Relaxed structures: P-31m Ta2N(11-2-1) on Cmcm NiB(010)

2 cells of Ta2N(11-2-1) on 12 of NiB(010), with [1-100] along [001]; the film is strained by +4.1% and −2.9% in the plane and −0.2% along its normal. The learned potential PET-MAD placed the film on the substrate, for up to three pairs of terminations. DFT then relaxed up to 6 Å on each side of the interface, with the rest of the substrate held and the rest of the film rigid, and the same atoms of each slab alone.

The interface (72 B, 30 N, 72 Ni and 60 Ta atoms), relaxed in r2SCAN+rVV10:
234
Lattice="0 8.877 0 -11.6317 0 0 0 0 34.56" pbc="T T F"
Ni -11.63 0.741 6.523
Ni -8.722 0.741 6.523
Ni -5.814 0.741 6.523
Ni -2.906 0.741 6.523
Ni -11.63 3.7 6.523
Ni -8.722 3.7 6.523
Ni -5.814 3.7 6.523
Ni -2.906 3.7 6.523
Ni -11.63 6.659 6.523
Ni -8.722 6.659 6.523
Ni -5.814 6.659 6.523
Ni -2.906 6.659 6.523
B -10.177 2.22 6.933
B -7.269 2.22 6.933
B -4.362 2.22 6.933
B -1.454 2.22 6.933
B -10.177 5.179 6.933
B -7.269 5.179 6.933
B -4.362 5.179 6.933
B -1.454 5.179 6.933
B -10.177 8.138 6.933
B -7.269 8.138 6.933
B -4.362 8.138 6.933
B -1.454 8.138 6.933
B -10.177 0.741 7.962
B -7.269 0.741 7.962
B -4.361 0.741 7.962
B -1.453 0.741 7.962
B -10.177 3.7 7.962
B -7.269 3.7 7.962
B -4.361 3.7 7.962
B -1.453 3.7 7.962
B -10.177 6.659 7.962
B -7.269 6.659 7.962
B -4.361 6.659 7.962
B -1.453 6.659 7.962
Ni -8.725 2.22 8.57
Ni -5.817 2.22 8.57
Ni -2.91 2.22 8.57
Ni -0.002 2.22 8.57
Ni -8.725 5.179 8.57
Ni -5.817 5.179 8.57
Ni -2.91 5.179 8.57
Ni -0.002 5.179 8.57
Ni -8.725 8.138 8.57
Ni -5.817 8.138 8.57
Ni -2.91 8.138 8.57
Ni -0.002 8.138 8.57
Ni -10.18 0.74 10.058
Ni -7.272 0.74 10.058
Ni -4.364 0.74 10.058
Ni -1.456 0.74 10.058
Ni -10.18 3.699 10.058
Ni -7.272 3.699 10.058
Ni -4.364 3.699 10.058
Ni -1.456 3.699 10.058
Ni -10.18 6.658 10.058
Ni -7.272 6.658 10.058
Ni -4.364 6.658 10.058
Ni -1.456 6.658 10.058
B -8.724 2.219 10.62
B -5.816 2.219 10.62
B -2.908 2.219 10.62
B 0 2.219 10.62
B -8.724 5.178 10.62
B -5.816 5.178 10.62
B -2.908 5.178 10.62
B 0 5.178 10.62
B -8.724 8.137 10.62
B -5.816 8.137 10.62
B -2.908 8.137 10.62
B 0 8.137 10.62
B -8.729 0.74 11.61
B -5.815 0.74 11.605
B -2.891 0.74 11.626
B -8.736 3.7 11.606
B -5.809 3.709 11.603
B -2.879 3.7 11.639
B -5.809 6.647 11.603
B -8.737 6.657 11.606
B -2.879 6.656 11.639
B -0.021 0.74 11.665
B -0.02 3.7 11.653
B -0.02 6.657 11.653
Ni -10.21 2.223 12.196
Ni -7.272 2.235 12.169
Ni -4.341 2.229 12.166
Ni -1.438 2.22 12.192
Ni -10.209 5.178 12.2
Ni -7.281 5.178 12.169
Ni -4.312 5.178 12.197
Ni -1.445 5.178 12.237
Ni -10.21 8.134 12.196
Ni -7.272 8.121 12.169
Ni -4.341 8.128 12.166
Ni -1.438 8.136 12.191
Ni -8.683 0.739 13.645
Ni -5.816 0.74 13.627
Ni -2.863 0.739 13.662
Ni -2.814 3.62 13.748
Ni -8.697 3.707 13.657
Ni -5.832 3.72 13.65
Ni -8.697 6.65 13.657
Ni -5.832 6.637 13.651
Ni -2.814 6.737 13.749
Ni -0.114 0.739 13.803
Ni -0.066 3.684 13.796
Ni -0.066 6.672 13.796
B -4.411 2.203 14.135
B -4.411 8.153 14.135
B -10.13 2.211 14.215
B -7.265 2.231 14.247
B -10.125 5.178 14.231
B -4.362 5.178 14.203
B -10.13 8.144 14.215
B -7.265 8.125 14.247
B -7.299 5.178 14.27
B -1.364 5.178 14.511
B -1.485 2.205 14.687
B -1.485 8.149 14.692
B -10.1 0.74 15.217
B -10.081 3.689 15.234
B -4.37 3.689 15.217
B -10.082 6.666 15.235
B -4.37 6.668 15.218
B -7.191 0.74 15.257
B -7.287 3.737 15.305
B -7.287 6.619 15.305
Ni -3.03 5.178 15.645
Ni -3.305 1.993 15.723
Ni -5.797 2.29 15.713
B -1.325 3.744 15.654
B -1.322 6.61 15.656
Ni -5.797 8.067 15.713
Ni -3.307 8.365 15.724
B -1.533 0.74 15.759
Ni -8.696 2.19 15.801
Ni -5.767 5.178 15.797
Ni -8.697 8.166 15.802
Ni -11.338 2.198 15.857
Ni -11.291 5.177 15.896
Ni -8.742 5.178 15.924
Ni -11.336 8.159 15.857
B -4.792 0.74 16.501
Ta -7.093 0.74 17.669
Ta -1.517 2.237 17.661
Ta -7.168 3.671 17.704
Ta -1.466 5.178 17.744
Ta -7.167 6.685 17.703
Ta -1.517 8.118 17.66
Ta -10.276 0.739 17.912
N -8.687 2.187 17.888
Ta -10.268 3.696 17.923
Ta -10.268 6.659 17.922
N -8.687 8.168 17.888
N -2.997 3.705 18.047
N -2.997 6.651 18.047
Ta -4.525 2.272 18.129
Ta -4.49 5.178 18.117
Ta -4.524 8.083 18.129
N -0.642 0.739 18.913
N -6.509 5.178 19.034
Ta -2.662 0.739 20.038
Ta -8.55 2.223 20.021
Ta -8.507 5.177 20.029
Ta -8.55 8.131 20.02
N -10.119 3.738 20.113
Ta -2.731 3.68 20.106
N -10.119 6.617 20.112
Ta -2.73 6.675 20.106
N -4.295 2.179 20.246
N -4.295 8.176 20.246
Ta -0.025 2.231 20.29
Ta -0.07 5.177 20.313
Ta -0.026 8.121 20.29
Ta -5.892 0.738 20.405
Ta -5.869 3.689 20.395
Ta -5.868 6.664 20.395
N -7.871 0.738 21.365
N -2.019 5.176 21.403
Ta -9.834 0.739 22.346
Ta -9.857 3.699 22.317
Ta -9.857 6.657 22.317
Ta -4.029 2.226 22.36
Ta -4.004 5.178 22.395
Ta -4.03 8.13 22.36
N -11.42 2.197 22.464
N -5.593 3.716 22.512
N -5.593 6.637 22.513
N -11.42 8.155 22.463
Ta -1.378 0.735 22.692
Ta -7.154 2.215 22.702
Ta -1.338 3.695 22.701
Ta -7.194 5.173 22.692
Ta -1.338 6.654 22.702
Ta -7.154 8.134 22.701
N -3.313 0.741 23.672
N -9.129 5.18 23.672
Ta -5.326 3.694 24.65
Ta -11.142 8.133 24.65
Ta -5.235 0.74 24.68
Ta -11.144 2.224 24.651
Ta -11.051 5.179 24.68
Ta -5.328 6.663 24.651
N -6.853 2.197 24.855
N -1.036 3.724 24.855
N -1.037 6.635 24.855
N -6.852 8.162 24.855
Ta -2.579 2.212 25.011
Ta -8.397 3.7 25.009
Ta -8.394 6.651 25.011
Ta -2.581 8.139 25.009
Ta -8.45 0.738 25.058
Ta -2.635 5.176 25.058
N -10.479 0.739 25.964
N -4.663 5.178 25.964
Ta -0.866 0.74 26.876
Ta -6.682 5.178 26.876
Ta -6.62 2.223 26.997
Ta -0.812 3.696 27
Ta -0.804 6.661 26.997
Ta -6.628 8.135 27
Ta -9.73 2.257 27.164
Ta -3.921 3.655 27.163
Ta -3.914 6.696 27.164
Ta -9.736 8.093 27.163
Ta -4.013 0.733 27.291
N -2.384 2.223 27.322
N -8.193 3.691 27.318
Ta -9.829 5.171 27.291
N -8.2 6.662 27.322
N -2.377 8.129 27.318
N -5.832 0.735 28.108
N -0.016 5.174 28.108

The strained slab of P-31m Ta2N(11-2-1) alone (30 N and 60 Ta atoms), relaxed in r2SCAN+rVV10:
90
Lattice="0 8.877 0 -11.6317 0 0 0 0 24" pbc="T T F"
N -8.668 2.24 6.768
N -2.851 3.67 6.768
N -2.852 6.679 6.768
N -8.667 8.108 6.768
Ta -7.063 0.737 6.958
Ta -1.264 2.3 6.962
Ta -7.082 3.612 6.96
Ta -1.247 5.176 6.958
Ta -7.08 6.739 6.962
Ta -1.266 8.05 6.96
Ta -10.132 0.735 7.207
Ta -4.431 2.219 7.17
Ta -10.247 3.69 7.171
Ta -4.316 5.173 7.207
Ta -10.247 6.657 7.17
Ta -4.431 8.128 7.171
N -0.522 0.735 8.102
N -6.338 5.174 8.102
Ta -2.547 0.735 9.127
Ta -8.47 2.211 9.103
Ta -2.656 3.697 9.102
Ta -8.363 5.174 9.127
Ta -2.654 6.65 9.103
Ta -8.472 8.136 9.102
N -4.189 2.157 9.258
N -10.003 3.751 9.258
N -10.004 6.595 9.258
N -4.187 8.189 9.258
Ta -5.797 0.734 9.475
Ta -11.523 2.215 9.48
Ta -5.708 3.691 9.479
Ta -11.613 5.172 9.475
Ta -5.707 6.653 9.48
Ta -11.524 8.13 9.479
N -7.755 0.734 10.445
N -1.939 5.172 10.445
Ta -9.71 0.734 11.447
Ta -3.904 2.215 11.42
Ta -9.72 3.694 11.421
Ta -3.894 5.173 11.447
Ta -9.72 6.653 11.42
Ta -3.904 8.132 11.421
N -11.298 2.198 11.604
N -5.482 3.707 11.603
N -5.482 6.637 11.604
N -11.298 8.146 11.603
Ta -1.271 0.731 11.775
Ta -7.047 2.211 11.785
Ta -1.231 3.691 11.784
Ta -7.087 5.169 11.775
Ta -1.231 6.649 11.785
Ta -7.047 8.129 11.784
N -3.207 0.737 12.755
N -9.023 5.175 12.755
Ta -11.038 2.22 13.733
Ta -5.22 3.69 13.732
Ta -5.222 6.658 13.733
Ta -11.036 8.128 13.732
Ta -5.128 0.736 13.763
Ta -10.944 5.174 13.763
N -6.746 2.192 13.938
N -0.93 3.719 13.938
N -0.93 6.631 13.938
N -6.746 8.158 13.938
Ta -8.344 0.733 14.141
Ta -2.472 2.208 14.094
Ta -8.29 3.696 14.092
Ta -2.528 5.172 14.141
Ta -8.288 6.646 14.094
Ta -2.475 8.134 14.092
N -10.373 0.735 15.046
N -4.557 5.173 15.046
Ta -0.759 0.735 15.959
Ta -6.575 5.174 15.959
Ta -6.513 2.218 16.08
Ta -0.706 3.692 16.083
Ta -0.698 6.657 16.08
Ta -6.522 8.13 16.083
Ta -9.623 2.253 16.247
Ta -3.814 3.65 16.246
Ta -3.808 6.691 16.247
Ta -9.63 8.089 16.246
Ta -3.907 0.728 16.374
N -2.277 2.219 16.405
N -8.087 3.686 16.401
Ta -9.722 5.167 16.374
N -8.093 6.657 16.405
N -2.271 8.125 16.401
N -5.725 0.731 17.191
N -11.541 5.169 17.191

The interface (72 B, 30 N, 72 Ni and 60 Ta atoms), relaxed in r2SCAN+rVV10:
234
Lattice="0 8.877 0 -11.6317 0 0 0 0 34.56" pbc="T T F"
Ni -11.63 0.741 6.896
Ni -8.722 0.741 6.896
Ni -5.814 0.741 6.896
Ni -2.906 0.741 6.896
Ni -11.63 3.7 6.896
Ni -8.722 3.7 6.896
Ni -5.814 3.7 6.896
Ni -2.906 3.7 6.896
Ni -11.63 6.659 6.896
Ni -8.722 6.659 6.896
Ni -5.814 6.659 6.896
Ni -2.906 6.659 6.896
B -10.177 2.22 7.306
B -7.269 2.22 7.306
B -4.362 2.22 7.306
B -1.454 2.22 7.306
B -10.177 5.179 7.306
B -7.269 5.179 7.306
B -4.362 5.179 7.306
B -1.454 5.179 7.306
B -10.177 8.138 7.306
B -7.269 8.138 7.306
B -4.362 8.138 7.306
B -1.454 8.138 7.306
B -10.177 0.741 8.334
B -7.269 0.741 8.334
B -4.361 0.741 8.334
B -1.453 0.741 8.334
B -10.177 3.7 8.334
B -7.269 3.7 8.334
B -4.361 3.7 8.334
B -1.453 3.7 8.334
B -10.177 6.659 8.334
B -7.269 6.659 8.334
B -4.361 6.659 8.334
B -1.453 6.659 8.334
Ni -8.725 2.22 8.943
Ni -5.817 2.22 8.943
Ni -2.91 2.22 8.943
Ni -0.002 2.22 8.943
Ni -8.725 5.179 8.943
Ni -5.817 5.179 8.943
Ni -2.91 5.179 8.943
Ni -0.002 5.179 8.943
Ni -8.725 8.138 8.943
Ni -5.817 8.138 8.943
Ni -2.91 8.138 8.943
Ni -0.002 8.138 8.943
Ni -10.18 0.74 10.431
Ni -7.272 0.74 10.431
Ni -4.364 0.74 10.431
Ni -1.456 0.74 10.431
Ni -10.18 3.699 10.431
Ni -7.272 3.699 10.431
Ni -4.364 3.699 10.431
Ni -1.456 3.699 10.431
Ni -10.18 6.658 10.431
Ni -7.272 6.658 10.431
Ni -4.364 6.658 10.431
Ni -1.456 6.658 10.431
B -8.724 2.219 10.993
B -5.816 2.219 10.993
B -2.908 2.219 10.993
B 0 2.219 10.993
B -8.724 5.178 10.993
B -5.816 5.178 10.993
B -2.908 5.178 10.993
B 0 5.178 10.993
B -8.724 8.137 10.993
B -5.816 8.137 10.993
B -2.908 8.137 10.993
B 0 8.137 10.993
B -8.733 0.74 11.965
B -5.81 0.74 11.988
B -2.896 0.74 12.013
B -0.014 0.74 12.019
B -8.732 3.701 11.974
B -5.809 3.696 11.984
B -2.893 3.696 12.005
B -0.017 3.7 12.018
B -8.732 6.656 11.974
B -5.809 6.66 11.984
B -2.893 6.661 12.005
B -0.017 6.656 12.018
Ni -7.272 2.22 12.545
Ni -7.274 5.178 12.543
Ni -7.272 8.137 12.545
Ni -10.201 2.228 12.558
Ni -4.351 2.205 12.577
Ni -1.436 2.216 12.584
Ni -10.209 5.178 12.569
Ni -4.35 5.178 12.551
Ni -1.436 5.178 12.585
Ni -10.201 8.129 12.558
Ni -1.436 8.141 12.584
Ni -4.351 8.152 12.577
Ni -8.732 0.74 13.999
Ni -8.714 3.721 14.028
Ni -5.84 3.715 14.033
Ni -2.851 3.704 14.047
Ni -8.714 6.636 14.028
Ni -5.84 6.641 14.033
Ni -2.851 6.652 14.047
Ni -5.834 0.74 14.085
Ni -2.838 0.74 14.056
Ni -0.036 0.74 14.134
Ni -0.053 3.684 14.134
Ni -0.053 6.672 14.134
B -10.134 2.229 14.599
B -7.336 2.239 14.584
B -10.132 5.178 14.612
B -7.31 5.178 14.634
B -4.434 5.178 14.582
B -10.134 8.128 14.599
B -7.336 8.117 14.584
B -4.433 2.207 14.65
B -4.432 8.149 14.65
B -1.386 2.201 14.828
B -1.386 8.156 14.829
B -1.418 5.178 14.851
B -10.102 0.74 15.618
B -7.345 0.74 15.565
B -10.102 3.703 15.64
B -4.409 3.682 15.648
B -10.102 6.654 15.639
B -4.409 6.675 15.648
B -7.339 3.756 15.677
B -7.339 6.601 15.677
B -4.446 0.74 15.774
Ni -2.982 2.217 16.005
B -1.395 3.709 15.97
Ni -3.095 5.178 16.018
B -1.395 6.647 15.97
Ni -2.982 8.139 16.005
Ni -6.034 2.329 16.131
Ni -6.034 8.028 16.131
B -1.448 0.74 16.15
Ni -11.356 2.21 16.238
Ni -8.725 2.218 16.191
Ni -11.375 5.178 16.204
Ni -5.844 5.178 16.194
Ni -11.356 8.147 16.238
Ni -8.725 8.139 16.191
Ni -8.77 5.178 16.34
N -5.086 0.74 17.157
Ta -7.069 0.74 18.076
Ta -1.513 2.222 18.097
Ta -7.172 3.673 18.133
Ta -1.589 5.178 18.067
Ta -7.171 6.684 18.133
Ta -1.513 8.135 18.097
Ta -10.276 0.74 18.304
N -8.629 2.141 18.318
Ta -10.227 3.568 18.334
Ta -10.227 6.788 18.334
N -8.629 8.215 18.318
Ta -4.473 2.255 18.457
N -3.008 3.703 18.471
Ta -4.511 5.178 18.533
N -3.007 6.653 18.471
Ta -4.472 8.101 18.457
N -11.338 5.178 18.613
N -0.611 0.74 19.344
N -6.502 5.178 19.45
Ta -2.648 0.74 20.424
Ta -8.509 2.213 20.444
Ta -8.511 8.143 20.444
N -10.057 3.727 20.538
Ta -2.689 3.673 20.507
Ta -8.469 5.179 20.456
N -10.059 6.629 20.538
Ta -2.687 6.683 20.506
N -4.272 2.19 20.602
N -4.271 8.166 20.602
Ta -11.618 2.223 20.719
Ta -0.041 5.177 20.735
Ta -11.619 8.133 20.719
Ta -5.842 0.739 20.766
Ta -5.834 3.691 20.791
Ta -5.832 6.664 20.791
N -7.808 0.738 21.778
N -1.976 5.176 21.808
Ta -4.003 2.221 22.74
Ta -9.812 3.698 22.739
Ta -9.819 6.66 22.74
Ta -3.996 8.137 22.739
Ta -9.773 0.742 22.753
Ta -3.957 5.181 22.753
N -11.375 2.208 22.922
N -5.558 3.712 22.921
N -5.559 6.646 22.922
N -11.374 8.15 22.921
Ta -1.34 0.733 23.093
Ta -7.116 2.213 23.103
Ta -1.3 3.694 23.102
Ta -7.156 5.172 23.093
Ta -1.3 6.652 23.103
Ta -7.116 8.132 23.102
N -3.272 0.74 24.072
N -9.088 5.179 24.072
Ta -5.21 0.738 25.05
Ta -11.112 2.213 25.046
Ta -5.295 3.704 25.046
Ta -11.026 5.176 25.05
Ta -5.296 6.651 25.046
Ta -11.111 8.143 25.046
N -6.827 2.183 25.276
N -1.012 3.733 25.277
N -1.011 6.622 25.276
N -6.828 8.172 25.277
Ta -8.459 0.737 25.428
Ta -2.559 2.224 25.413
Ta -8.376 3.688 25.409
Ta -2.643 5.176 25.428
Ta -8.375 6.662 25.413
Ta -2.56 8.127 25.409
N -10.454 0.74 26.381
N -4.638 5.178 26.381
Ta -0.855 0.738 27.28
Ta -6.671 5.176 27.28
Ta -6.57 2.236 27.354
Ta -0.755 3.681 27.357
Ta -0.754 6.674 27.354
Ta -6.571 8.119 27.357
Ta -3.934 0.732 27.539
Ta -9.749 5.17 27.539
Ta -9.756 2.246 27.645
Ta -3.944 3.667 27.642
Ta -3.94 6.685 27.645
Ta -9.76 8.106 27.642
N -2.381 2.252 27.713
N -8.192 3.664 27.71
N -8.197 6.69 27.713
N -2.376 8.102 27.71

The strained slab of P-31m Ta2N(11-2-1) alone (30 N and 60 Ta atoms), relaxed in r2SCAN+rVV10:
90
Lattice="0 8.877 0 -11.6317 0 0 0 0 24" pbc="T T F"
N -5.163 0.74 6.772
N -10.979 5.178 6.772
Ta -7.02 0.742 7.623
N -8.667 2.234 7.581
N -2.85 3.685 7.58
Ta -1.204 5.18 7.623
N -2.851 6.672 7.581
N -8.666 8.124 7.58
Ta -1.261 2.322 7.823
Ta -7.077 3.6 7.821
Ta -7.076 6.761 7.823
Ta -1.261 8.038 7.821
Ta -4.436 2.216 7.891
Ta -10.25 3.702 7.892
Ta -10.251 6.655 7.891
Ta -4.435 8.14 7.892
Ta -10.128 0.74 8.004
Ta -4.312 5.178 8.004
N -0.522 0.74 8.935
N -6.338 5.178 8.935
Ta -2.555 0.74 9.899
Ta -8.478 2.203 9.893
Ta -2.666 3.714 9.893
Ta -8.371 5.179 9.899
Ta -2.662 6.641 9.893
Ta -8.482 8.153 9.893
N -4.182 2.166 10.042
N -9.996 3.75 10.042
N -9.998 6.605 10.042
N -4.18 8.188 10.042
Ta -5.789 0.738 10.209
Ta -11.605 5.176 10.209
Ta -11.492 2.213 10.277
Ta -5.679 3.702 10.276
Ta -5.676 6.651 10.277
Ta -11.495 8.141 10.276
N -7.731 0.737 11.237
N -1.915 5.175 11.237
Ta -9.675 0.741 12.227
Ta -3.905 2.22 12.214
Ta -9.714 3.697 12.213
Ta -3.859 5.18 12.227
Ta -9.721 6.659 12.214
Ta -3.898 8.136 12.213
N -11.277 2.206 12.395
N -5.46 3.711 12.395
N -5.461 6.645 12.395
N -11.276 8.149 12.395
Ta -1.242 0.732 12.567
Ta -7.018 2.212 12.577
Ta -1.202 3.692 12.575
Ta -7.058 5.171 12.567
Ta -1.202 6.651 12.577
Ta -7.018 8.131 12.575
N -3.174 0.739 13.545
N -8.99 5.177 13.545
Ta -5.113 0.736 14.523
Ta -11.014 2.211 14.519
Ta -5.197 3.703 14.519
Ta -10.928 5.175 14.523
Ta -5.199 6.65 14.519
Ta -11.013 8.141 14.519
N -6.729 2.182 14.75
N -0.913 6.621 14.75
N -0.914 3.732 14.75
N -6.73 8.171 14.75
Ta -8.361 0.736 14.901
Ta -2.461 2.223 14.886
Ta -8.278 3.687 14.883
Ta -2.545 5.174 14.901
Ta -8.277 6.661 14.886
Ta -2.462 8.126 14.883
N -10.356 0.738 15.855
N -4.54 5.177 15.855
Ta -0.757 0.737 16.754
Ta -6.473 2.235 16.827
Ta -0.657 3.679 16.831
Ta -6.573 5.175 16.754
Ta -0.657 6.673 16.827
Ta -6.473 8.118 16.831
Ta -3.836 0.73 17.012
Ta -9.652 5.169 17.012
Ta -9.658 2.245 17.118
Ta -3.846 3.666 17.115
Ta -3.842 6.684 17.118
Ta -9.662 8.104 17.115
N -2.283 2.251 17.186
N -8.094 3.663 17.183
N -8.099 6.689 17.186
N -2.278 8.101 17.183
